Relaxed surfaces of Ca2NiIn8 (P4/mmm)

Miller indices refer to the conventional cell with roughly a = 4.7 Å, c = 12.2 Å. A slab's termination, or an adsorbate's site, needn't be the most stable one. Unless it was free, the lattice is the bulk crystal's, which may come from another functional.

A (001) slab (2 Ca, 8 In and 1 Ni atoms), relaxed in RPBE with the first 3 atoms held:
11
Lattice="4.7451 0 0 0 4.7451 0 0 0 25.1542" pbc="T T F"
Ni 0 0 11.352
In 2.373 0 12.846
In 0 2.373 12.846
Ca 0 0 7.486
In 2.373 2.373 7.618
In 2.373 0 9.865
In 0 2.373 9.865
Ca 0 0 15.197
In 2.373 2.373 15.225
In 2.373 0 17.754
In 0 2.373 17.754

A (001) slab with H added as an adsorbate (4 Ca, 1 H, 16 In and 2 Ni atoms), relaxed in RPBE with the first 14 atoms held:
23
Lattice="4.7451 4.7451 0 -4.7451 4.7451 0 0 0 25.1542" pbc="T T F"
In 0 2.373 6.15
In -2.373 4.745 6.15
In 2.373 4.745 6.15
In 0 7.118 6.15
Ca 0 0 8.707
In -2.373 2.373 8.679
In 2.373 2.373 8.679
Ca 0 4.745 8.707
In 0 2.373 11.058
In -2.373 4.745 11.058
In 2.373 4.745 11.058
In 0 7.118 11.058
Ni 0 0 12.552
Ni 0 4.745 12.552
In 0.268 2.373 13.992
In -0.268 7.118 14.014
In -2.391 4.467 14.079
In 2.354 5.023 14.079
In -2.27 7.118 16.333
Ca -0.061 0.213 16.492
Ca -0.061 4.532 16.492
In 2.043 7.118 16.588
H -0.75 2.373 17.198

A (001) slab with H added as an adsorbate (4 Ca, 1 H, 16 In and 2 Ni atoms), relaxed in RPBE with the first 14 atoms held:
23
Lattice="4.7451 4.7451 0 -4.7451 4.7451 0 0 0 25.1542" pbc="T T F"
In 0 2.373 6.15
In -2.373 4.745 6.15
In 2.373 4.745 6.15
In 0 7.118 6.15
Ca 0 0 8.707
In -2.373 2.373 8.679
In 2.373 2.373 8.679
Ca 0 4.745 8.707
In 0 2.373 11.058
In -2.373 4.745 11.058
In 2.373 4.745 11.058
In 0 7.118 11.058
Ni 0 0 12.552
Ni 0 4.745 12.552
In 0 2.372 14.031
In 0 7.118 14.021
In -2.373 4.745 14.112
In 2.373 4.745 14.112
In -2.052 7.118 16.389
In 2.052 7.118 16.389
Ca 0 0.383 16.668
Ca 0 4.365 16.662
H 0 2.376 17.639

A (001) slab with H added as an adsorbate (4 Ca, 1 H, 16 In and 2 Ni atoms), relaxed in RPBE with the first 14 atoms held:
23
Lattice="4.7451 4.7451 0 -4.7451 4.7451 0 0 0 25.1542" pbc="T T F"
In 0 2.373 6.15
In -2.373 4.745 6.15
In 2.373 4.745 6.15
In 0 7.118 6.15
Ca 0 0 8.707
In -2.373 2.373 8.679
In 2.373 2.373 8.679
Ca 0 4.745 8.707
In 0 2.373 11.058
In -2.373 4.745 11.058
In 2.373 4.745 11.058
In 0 7.118 11.058
Ni 0 0 12.552
Ni 0 4.745 12.552
In -0.034 2.364 14.019
In -2.381 4.712 14.019
In 2.374 4.7 14.104
In -0.045 7.12 14.104
In 2.355 7.1 16.261
Ca -0.064 4.681 16.433
Ca 0.199 0.199 16.533
In 2.53 2.53 16.659
H 3.673 3.673 17.749

A (001) slab with H added as an adsorbate (4 Ca, 1 H, 16 In and 2 Ni atoms), relaxed in RPBE with the first 14 atoms held:
23
Lattice="4.7451 4.7451 0 -4.7451 4.7451 0 0 0 25.1542" pbc="T T F"
Ca 0 0 6.236
Ca 0 4.745 6.236
In -2.373 2.373 6.368
In 2.373 2.373 6.368
In 0 2.373 8.615
In -2.373 4.745 8.615
In 2.373 4.745 8.615
In 0 7.118 8.615
Ni 0 0 10.102
Ni 0 4.745 10.102
In 0 2.373 11.596
In -2.373 4.745 11.596
In 2.373 4.745 11.596
In 0 7.118 11.596
In -2.319 7.118 13.715
Ca -0.042 0.084 14
Ca -0.042 4.661 14
In 2.292 7.118 14.129
In 2.221 4.213 16.447
In -2.525 5.277 16.447
In 0.025 7.118 16.423
In -0.364 2.373 16.573
H -1.306 2.373 18.096

A (001) slab (4 Ca, 16 In and 2 Ni atoms), relaxed in RPBE with the first 14 atoms held:
22
Lattice="4.7451 4.7451 0 -4.7451 4.7451 0 0 0 25.1542" pbc="T T F"
In 0 2.373 6.15
In -2.373 4.745 6.15
In 2.373 4.745 6.15
In 0 7.118 6.15
Ca 0 0 8.707
In -2.373 2.373 8.679
In 2.373 2.373 8.679
Ca 0 4.745 8.707
In 0 2.373 11.058
In -2.373 4.745 11.058
In 2.373 4.745 11.058
In 0 7.118 11.058
Ni 0 0 12.552
Ni 0 4.745 12.552
In -0.001 2.373 14.052
In -2.372 4.743 14.051
In 2.373 4.747 14.051
In 0.002 7.118 14.051
In -2.372 2.373 16.306
In 2.371 2.373 16.306
Ca 0 4.746 16.45
Ca 0 9.489 16.45
